Relaxed structures from a DFT study of an ordered monolayer of the phosphonic acid C2H7O3P (R-PO(OH)2 → RPO3H* + H*, R = ethyl, H* on a surface anion) on bare monoclinic ZrO2(-111)

They can include metastable forms, forms that only their symmetry keeps from distorting, and reference structures, such as a clean host or a free molecule. Many lattices were held, and may come from another functional. Learned potentials proposed many of the starting structures, and made any amorphous part.

A slab (4 C, 14 H, 30 O, 2 P and 12 Zr atoms), relaxed in rev-vdW-DF2 with the first 12 atoms held:
62
Lattice="6.3199 3.705 0 -5.6504 3.705 0 0 0 36" pbc="T T F"
O -3.968 3.232 1
O 5.032 4.147 1.446
O -1.214 4.237 1.537
Zr -2.443 2.347 1.899
O 2.582 4.364 1.926
O 1.8 2.027 2.142
Zr 3.832 2.599 2.155
Zr 0.589 0.353 2.428
Zr 0.657 3.833 2.431
O 0.226 5.848 2.948
O -0.562 2.257 3.149
O -3.377 3.098 3.498
O 3.765 2.955 4.145
O 1.043 3.915 4.527
O 0.243 0.297 4.753
Zr -0.114 5.779 5.09
Zr -0.274 2.304 5.302
O -1.4 4.164 5.251
Zr -3.359 3.551 5.512
O -2.23 1.721 5.57
Zr 2.818 3.845 5.789
O 1.792 1.871 6.054
O 1.665 5.678 6.333
O 4.533 2.949 6.675
O -0.278 2.67 7.372
O -3.029 3.671 7.731
O 2.441 3.7 7.928
Zr 1.432 1.752 8.173
O 0.201 0.14 8.509
Zr 1.986 5.717 8.534
Zr 4.531 3.338 8.744
O -0.012 5.111 8.68
Zr -1.252 3.51 9.037
O -2.305 1.615 9.16
O -2.49 5.417 9.526
O 0.492 2.595 9.863
H -2.504 5.427 10.508
H 0.509 1.949 10.632
O 1.79 5.958 10.681
O 5.036 3.138 10.833
O -1.647 3.693 11.213
P 0.755 6.791 11.525
H 3.015 5.462 11.649
O 0.679 0.786 11.777
O 3.693 5.374 12.403
H 0.076 1.753 12.635
P -1.758 2.978 12.554
H 0.137 4.971 12.898
C 0.599 5.946 13.112
O -0.398 2.536 13.176
H -3.503 4.292 13.407
H 1.618 5.721 13.463
H 4.492 3.36 13.809
C -2.502 4.043 13.792
H -1.933 4.984 13.804
C -0.172 6.739 14.174
H -0.293 0.234 14.472
H -0.315 6.125 15.077
H -3.1 2.451 15.172
C -2.558 3.409 15.186
H -1.548 3.218 15.577
H -3.079 4.081 15.885

A slab (4 C, 14 H, 30 O, 2 P and 12 Zr atoms), relaxed in rev-vdW-DF2 with the first 12 atoms held:
62
Lattice="6.3199 3.705 0 -5.6504 3.705 0 0 0 36" pbc="T T F"
O -3.968 3.232 1
O 5.032 4.147 1.446
O -1.214 4.237 1.537
Zr -2.443 2.347 1.899
O 2.582 4.364 1.926
O 1.8 2.027 2.142
Zr 3.832 2.599 2.155
Zr 0.589 0.353 2.428
Zr 0.657 3.833 2.431
O 0.226 5.848 2.948
O -0.562 2.257 3.149
O -3.377 3.098 3.498
O 3.771 2.983 4.139
O 1.052 3.911 4.524
O 0.249 0.318 4.754
Zr -0.108 5.779 5.068
O -1.407 4.167 5.197
Zr -0.269 2.318 5.323
Zr -3.362 3.57 5.512
O -2.212 1.727 5.627
Zr 2.814 3.859 5.784
O 1.804 1.887 6.096
O 1.649 5.689 6.307
O 4.511 2.882 6.66
O -0.212 2.86 7.369
O -3.001 3.602 7.699
O 2.51 3.826 7.934
Zr 1.483 1.792 8.225
O 0.19 0.208 8.346
Zr 2.014 5.814 8.516
Zr 4.543 3.263 8.691
O 0.101 5.227 8.871
Zr -1.224 3.673 8.99
O -2.176 1.653 9.218
O -2.379 5.437 9.282
O 0.474 2.658 9.874
H -2.06 1.504 10.192
O 2.131 6.409 10.529
H 0.688 2.206 10.731
O 4.767 3.58 10.915
O -1.88 3.503 11.168
P -3.394 3.478 11.6
O 1.682 1.177 11.827
H -0.922 4.525 11.956
P 4.599 2.995 12.315
H 2.482 2.2 12.35
O -0.41 5.263 12.441
O 3.108 2.958 12.772
H 3.198 5.25 12.939
C -3.522 2.546 13.133
H 0.146 0.443 13.226
H 1.729 6.067 13.306
H -1.337 1.298 13.476
C 5.427 4.002 13.547
H -1.791 3.413 14.171
C -2.865 3.231 14.335
H -3.331 4.207 14.54
C 5.313 3.448 14.97
H 0.123 6.156 15.052
H -2.969 2.608 15.237
H 4.261 3.358 15.278
H -0.497 0.413 15.678

A slab (2 C, 7 H, 27 O, 1 P and 12 Zr atoms), relaxed in rev-vdW-DF2 with the first 12 atoms held:
49
Lattice="6.3199 3.705 0 -5.6504 3.705 0 0 0 36" pbc="T T F"
O -3.968 3.232 1
O 5.032 4.147 1.446
O -1.214 4.237 1.537
Zr -2.443 2.347 1.899
O 2.582 4.364 1.926
O 1.8 2.027 2.142
Zr 3.832 2.599 2.155
Zr 0.589 0.353 2.428
Zr 0.657 3.833 2.431
O 0.226 5.848 2.948
O -0.562 2.257 3.149
O -3.377 3.098 3.498
O 3.754 2.944 4.138
O 1.04 3.891 4.527
O 0.258 0.316 4.752
Zr -0.113 5.779 5.078
Zr -0.265 2.302 5.33
O -1.39 4.165 5.292
O -2.226 1.723 5.537
Zr -3.358 3.54 5.511
Zr 2.816 3.863 5.775
O 1.823 1.861 6.12
O 1.655 5.678 6.293
O 4.546 3.002 6.629
O -0.286 2.645 7.415
O -3.02 3.494 7.748
O 2.514 3.813 7.938
Zr 1.485 1.695 8.22
O 0.205 0.133 8.523
O -0.013 5.16 8.474
Zr 1.947 5.746 8.566
Zr 4.49 3.259 8.695
Zr -1.201 3.642 9.014
O -2.408 5.404 9.279
O -2.323 1.69 9.542
O 0.485 2.536 9.852
H 4.021 5.17 10.498
H 0.773 2.881 10.715
O 1.525 5.545 10.657
O 5.014 3.181 10.791
O -0.715 4.345 11.1
P 0.105 5.636 11.325
C 0.358 5.846 13.097
H 1.002 6.732 13.223
H 4.134 3.174 13.511
H 0.931 4.972 13.45
H -1.601 5.113 13.715
C -0.961 5.996 13.861
H -0.776 6.113 14.939

A slab (2 C, 7 H, 27 O, 1 P and 12 Zr atoms), relaxed in rev-vdW-DF2 with the first 12 atoms held:
49
Lattice="6.3199 3.705 0 -5.6504 3.705 0 0 0 36" pbc="T T F"
O -3.968 3.232 1
O 5.032 4.147 1.446
O -1.214 4.237 1.537
Zr -2.443 2.347 1.899
O 2.582 4.364 1.926
O 1.8 2.027 2.142
Zr 3.832 2.599 2.155
Zr 0.589 0.353 2.428
Zr 0.657 3.833 2.431
O 0.226 5.848 2.948
O -0.562 2.257 3.149
O -3.377 3.098 3.498
O 3.758 2.938 4.152
O 1.045 3.915 4.53
O 0.24 0.287 4.755
Zr -0.121 5.772 5.082
Zr -0.277 2.296 5.302
O -1.4 4.158 5.264
O -2.24 1.717 5.547
Zr -3.36 3.552 5.51
Zr 2.826 3.823 5.814
O 1.78 1.864 6.055
O 1.657 5.663 6.345
O 4.546 2.947 6.683
O -0.258 2.66 7.376
O -3.082 3.738 7.721
O 2.4 3.62 7.955
Zr 1.407 1.751 8.214
Zr 1.956 5.71 8.483
O 0.203 0.123 8.744
O -2.261 1.605 8.651
Zr 4.517 3.292 8.773
O -0.06 5.123 8.751
Zr -1.309 3.438 9.031
O -2.482 5.328 9.63
O 0.526 2.697 9.943
H 1.024 3.456 10.332
H 3.021 1.798 10.581
O 2.08 5.192 10.558
O -2.104 2.826 10.947
O 4.239 3.887 10.868
P 3.487 5.19 11.256
H 1.435 3.846 12.977
C 3.194 5.141 13.033
H 2.972 2.979 13.232
H 2.651 6.066 13.288
H -2.14 1.489 13.523
C 2.416 3.897 13.474
H 2.243 3.911 14.56

A slab (2 C, 7 H, 27 O, 1 P and 12 Zr atoms), relaxed in rev-vdW-DF2 with the first 12 atoms held:
49
Lattice="6.3199 3.705 0 -5.6504 3.705 0 0 0 36" pbc="T T F"
O -3.968 3.232 1
O 5.032 4.147 1.446
O -1.214 4.237 1.537
Zr -2.443 2.347 1.899
O 2.582 4.364 1.926
O 1.8 2.027 2.142
Zr 3.832 2.599 2.155
Zr 0.589 0.353 2.428
Zr 0.657 3.833 2.431
O 0.226 5.848 2.948
O -0.562 2.257 3.149
O -3.377 3.098 3.498
O 3.76 2.951 4.143
O 1.039 3.91 4.524
O 0.246 0.299 4.753
Zr -0.116 5.783 5.093
Zr -0.272 2.302 5.302
O -1.393 4.164 5.273
Zr -3.357 3.548 5.512
O -2.23 1.725 5.557
Zr 2.815 3.847 5.783
O 1.797 1.871 6.06
O 1.67 5.67 6.325
O 4.532 2.995 6.655
O -0.276 2.628 7.393
O -3.025 3.663 7.723
O 2.442 3.689 7.948
Zr 1.445 1.717 8.176
O -5.448 3.817 8.498
O -0.075 5.125 8.532
Zr 1.974 5.709 8.541
Zr 4.526 3.377 8.73
Zr -1.218 3.522 9.032
O -2.326 1.654 9.203
O -2.533 5.335 9.559
O 0.446 2.44 9.873
H -2.493 5.542 10.515
O 1.545 5.523 10.628
H 0.615 2.852 10.741
O 4.976 3.093 10.799
O -0.68 4.279 11.137
P 0.146 5.583 11.314
C 0.427 5.829 13.077
H 1.057 6.729 13.171
H 1.026 4.975 13.436
H 4.194 3.132 13.507
H -1.5 5.073 13.764
C -0.877 5.973 13.868
H -0.67 6.123 14.938
